Relaxed surfaces of Te3Ba4BiLi (Pnma)

Miller indices refer to the conventional cell with roughly a = 8.6 Å, b = 16.9 Å, c = 9.9 Å. A slab's termination, or an adsorbate's site, needn't be the most stable one. Unless it was free, the lattice is the bulk crystal's, which may come from another functional.

A (100) slab (32 Ba, 8 Bi, 8 Li and 24 Te atoms), relaxed in r2SCAN+rVV10:
72
Lattice="9.8901 0 0 0 16.8882 0 0 0 37.2629" pbc="T T F"
Li 3.689 4.222 8.101
Te 6.058 4.222 9.403
Bi 1.304 4.222 9.477
Ba 8.628 2.08 10.623
Ba 8.628 6.364 10.623
Ba 3.745 2.053 10.963
Ba 3.745 6.391 10.963
Te 1.209 0.051 12.237
Te 1.209 8.393 12.237
Te 6.212 8.457 12.152
Te 6.212 16.875 12.152
Li 1.256 4.222 12.263
Te 8.693 4.222 13.493
Ba 8.634 10.333 13.586
Ba 8.634 15 13.586
Ba 3.73 10.331 13.729
Ba 3.73 15.002 13.729
Bi 3.651 4.222 13.791
Ba 6.238 2.042 14.943
Ba 6.238 6.402 14.943
Bi 6.217 12.666 14.853
Te 1.177 12.666 14.994
Ba 1.154 2.018 15.145
Ba 1.154 6.426 15.145
Li 8.623 12.666 16.366
Te 3.71 0.092 16.515
Te 3.71 8.352 16.515
Te 8.638 8.51 16.501
Te 8.638 16.822 16.501
Li 3.671 4.222 16.574
Te 6.141 4.222 17.83
Ba 6.109 10.482 17.801
Ba 6.109 14.85 17.801
Ba 1.291 10.469 17.979
Ba 1.291 14.863 17.979
Bi 1.252 4.222 18.058
Bi 8.639 12.666 19.204
Ba 8.599 2.025 19.284
Ba 8.599 6.419 19.284
Te 3.749 12.666 19.433
Ba 3.781 2.038 19.462
Ba 3.781 6.406 19.462
Te 6.18 8.536 20.747
Li 6.219 12.666 20.688
Te 6.18 16.796 20.747
Te 1.252 0.066 20.762
Te 1.252 8.378 20.762
Li 1.268 4.222 20.897
Ba 8.736 10.462 22.118
Ba 8.736 14.87 22.118
Te 8.713 4.222 22.269
Ba 3.652 10.487 22.32
Ba 3.652 14.846 22.32
Bi 3.673 4.222 22.41
Ba 6.161 1.887 23.534
Ba 6.161 6.558 23.534
Bi 6.239 12.666 23.472
Ba 1.256 1.888 23.677
Ba 1.256 6.556 23.677
Te 1.197 12.666 23.769
Te 8.681 8.495 25.026
Li 8.635 12.666 25
Te 8.681 16.837 25.026
Te 3.678 0.013 25.111
Te 3.678 8.431 25.111
Ba 6.145 10.498 26.3
Ba 6.145 14.835 26.3
Ba 1.262 10.524 26.64
Ba 1.262 14.808 26.64
Bi 8.586 12.666 27.786
Te 3.832 12.666 27.86
Li 6.201 12.666 29.162

A (011) slab (32 Ba, 8 Bi, 8 Li and 24 Te atoms), relaxed in r2SCAN+rVV10:
72
Lattice="8.6134 0 0 0 19.5711 0 0 0 35.0918" pbc="T T F"
Te 6.742 19.288 7.899
Ba 0.715 17.54 8.929
Ba 8.055 2.391 9.261
Te 3.239 15.372 10.12
Te 2.198 0.717 10.188
Te 0.747 5.461 10.27
Ba 5.105 18.435 10.698
Ba 7.575 8.357 11.08
Ba 3.573 3.644 11.329
Ba 0.619 13.565 11.358
Li 2.145 6.817 12.132
Li 2.179 16.748 12.15
Te 6.553 11.492 12.153
Bi 7.952 16.625 12.159
Te 6.417 1.802 12.263
Bi 4.921 6.744 12.39
Ba 5.074 14.62 13.056
Ba 0.804 0.21 13.309
Ba 7.811 4.769 13.347
Ba 3.67 9.912 13.429
Bi 0.669 8.048 14.231
Li 6.43 17.891 14.168
Te 2.219 12.927 14.301
Bi 3.657 17.801 14.271
Te 2.121 3.189 14.442
Li 6.472 7.901 14.443
Ba 8.007 11.195 15.337
Ba 4.91 1.402 15.436
Ba 0.793 15.97 15.451
Ba 3.472 6.139 15.604
Te 6.467 14.204 16.321
Te 7.75 19.023 16.397
Te 6.431 4.47 16.516
Te 5.194 9.243 16.495
Ba 3.748 12.405 17.447
Ba 4.9 17.164 17.526
Ba 0.594 2.617 17.565
Ba 8.055 7.376 17.645
Te 0.887 10.538 18.597
Te 2.124 15.312 18.575
Te 3.443 0.759 18.694
Te 2.16 5.577 18.771
Ba 7.779 13.643 19.488
Ba 5.1 3.811 19.641
Ba 0.603 18.38 19.656
Ba 3.701 8.587 19.755
Li 2.165 11.88 20.649
Te 6.428 16.593 20.649
Bi 7.964 1.981 20.821
Te 6.525 6.855 20.791
Li 2.123 1.89 20.924
Bi 4.976 11.733 20.861
Ba 7.977 9.869 21.663
Ba 3.504 15.012 21.745
Ba 5.111 0.001 21.783
Ba 0.767 5.161 22.036
Bi 0.614 13.037 22.702
Te 2.11 17.979 22.829
Li 6.486 3.033 22.942
Bi 3.645 3.157 22.933
Te 2.247 8.289 22.939
Li 6.452 12.965 22.96
Ba 4.925 6.217 23.734
Ba 7.879 16.138 23.763
Ba 3.268 11.424 24.012
Ba 0.798 1.346 24.394
Te 5.054 14.32 24.821
Te 6.505 19.065 24.904
Te 7.546 4.409 24.972
Ba 3.748 17.391 25.831
Ba 5.022 2.242 26.163
Te 2.435 0.493 27.193

A (101) slab (32 Ba, 8 Bi, 8 Li and 24 Te atoms), relaxed in r2SCAN+rVV10:
72
Lattice="13.1151 0 0 0 16.8882 0 0 0 29.0759" pbc="T T F"
Te 0.658 12.666 8.037
Ba 3.255 10.327 8.403
Ba 3.255 15.005 8.403
Te 6.111 8.609 8.908
Li 6.568 12.666 8.9
Te 6.111 16.724 8.908
Ba 8.742 1.974 9.515
Ba 8.742 6.47 9.515
Te 9.042 12.666 9.767
Bi 11.361 4.222 9.885
Ba 11.749 10.553 10.062
Ba 11.749 14.78 10.062
Te 1.452 8.547 10.505
Li 1.573 12.666 10.546
Te 1.452 16.785 10.505
Bi 4.372 12.666 10.771
Ba 4.303 1.817 11.04
Ba 4.303 6.627 11.04
Bi 6.922 4.222 11.582
Ba 7.085 10.467 11.701
Ba 7.085 14.865 11.701
Te 9.863 0.064 12.091
Li 9.739 4.222 12.102
Te 9.863 8.381 12.091
Ba 12.717 2.098 12.377
Ba 12.717 6.346 12.377
Bi 12.837 12.666 12.678
Te 2.465 4.222 13.051
Ba 2.525 10.457 13.205
Ba 2.525 14.875 13.205
Li 5.115 4.222 13.717
Te 5.205 0.034 13.853
Te 5.205 8.41 13.853
Ba 7.981 2.018 14.391
Ba 7.981 6.426 14.391
Te 7.97 12.666 14.444
Te 10.802 4.222 14.631
Ba 10.791 10.462 14.685
Ba 10.791 14.87 14.685
Te 0.452 8.478 15.223
Te 0.452 16.854 15.223
Li 0.542 12.666 15.359
Ba 3.132 2.013 15.871
Ba 3.132 6.431 15.871
Te 3.192 12.666 16.025
Bi 5.935 4.222 16.398
Ba 6.055 10.542 16.699
Ba 6.055 14.79 16.699
Te 8.909 8.508 16.985
Li 9.033 12.666 16.974
Te 8.909 16.825 16.985
Ba 11.687 2.023 17.375
Ba 11.687 6.421 17.375
Bi 11.85 12.666 17.493
Ba 1.354 10.261 18.036
Ba 1.354 15.071 18.036
Bi 1.285 4.222 18.305
Li 4.084 4.222 18.53
Te 4.205 0.103 18.571
Te 4.205 8.341 18.571
Ba 7.023 2.109 19.014
Ba 7.023 6.335 19.014
Bi 7.411 12.666 19.191
Te 9.73 4.222 19.308
Ba 10.03 10.418 19.561
Ba 10.03 14.914 19.561
Te 12.661 0.165 20.168
Li 12.204 4.222 20.176
Te 12.661 8.279 20.168
Ba 2.402 1.883 20.673
Ba 2.402 6.561 20.673
Te 4.999 4.222 21.039

A (021) slab (32 Ba, 8 Bi, 8 Li and 24 Te atoms), relaxed in r2SCAN+rVV10:
72
Lattice="8.6134 0 0 0 26.009 0 0 0 27.2527" pbc="T T F"
Li 2.243 9.318 7.928
Te 2.051 2.442 8.029
Bi 8.162 9.024 7.976
Te 2.218 15.7 7.974
Ba 1.022 12.535 8.053
Ba 3.652 18.831 8.11
Te 4.831 22.05 8.084
Ba 3.482 25.283 8.142
Ba 0.586 5.626 8.292
Li 6.516 10.98 9.181
Bi 3.753 10.986 9.512
Te 6.429 17.628 9.491
Ba 7.885 1.263 9.598
Ba 5.313 7.687 9.739
Ba 4.853 14.476 9.69
Ba 7.704 20.957 9.668
Te 0.787 24.067 9.842
Te 6.534 4.44 9.919
Te 7.771 12.867 10.966
Ba 0.593 16.252 10.979
Ba 3.495 3.219 11.068
Te 2.067 19.416 11.053
Te 2.279 6.447 11.191
Ba 0.826 9.605 11.258
Ba 3.633 22.527 11.296
Bi 4.953 25.928 11.27
Li 2.112 25.878 11.425
Ba 5.052 18.055 12.645
Li 6.445 1.918 12.722
Te 6.508 8.344 12.84
Te 3.452 14.83 12.841
Te 6.475 21.238 12.848
Bi 0.652 1.772 12.891
Ba 8.086 5.158 12.943
Ba 4.926 11.514 12.854
Ba 7.78 24.474 12.991
Ba 0.528 13.329 14.31
Ba 0.833 20.022 14.262
Te 5.161 3.658 14.412
Ba 3.688 6.974 14.398
Te 2.106 10.143 14.413
Bi 7.961 16.715 14.362
Te 2.138 23.258 14.404
Li 2.169 16.569 14.53
Ba 3.562 0.432 14.607
Li 6.502 18.618 15.828
Ba 7.787 8.882 15.995
Bi 3.66 18.568 15.983
Ba 4.981 21.969 15.957
Te 6.335 12.04 16.062
Ba 5.119 15.269 16.184
Te 6.547 25.08 16.199
Ba 8.021 2.235 16.274
Te 0.842 5.62 16.286
Te 2.079 14.047 17.333
Te 7.827 20.43 17.411
Ba 3.301 10.8 17.514
Ba 3.76 4.012 17.562
Ba 0.909 23.54 17.585
Bi 4.861 7.501 17.741
Ba 0.728 17.224 17.655
Te 2.185 0.859 17.762
Li 2.097 7.508 18.071
Ba 8.028 12.861 18.961
Ba 5.131 19.213 19.111
Ba 4.962 25.666 19.143
Ba 7.592 5.953 19.2
Te 6.562 16.045 19.224
Te 3.782 22.446 19.169
Te 6.395 2.788 19.279
Li 6.371 9.169 19.324
Bi 0.451 9.463 19.276
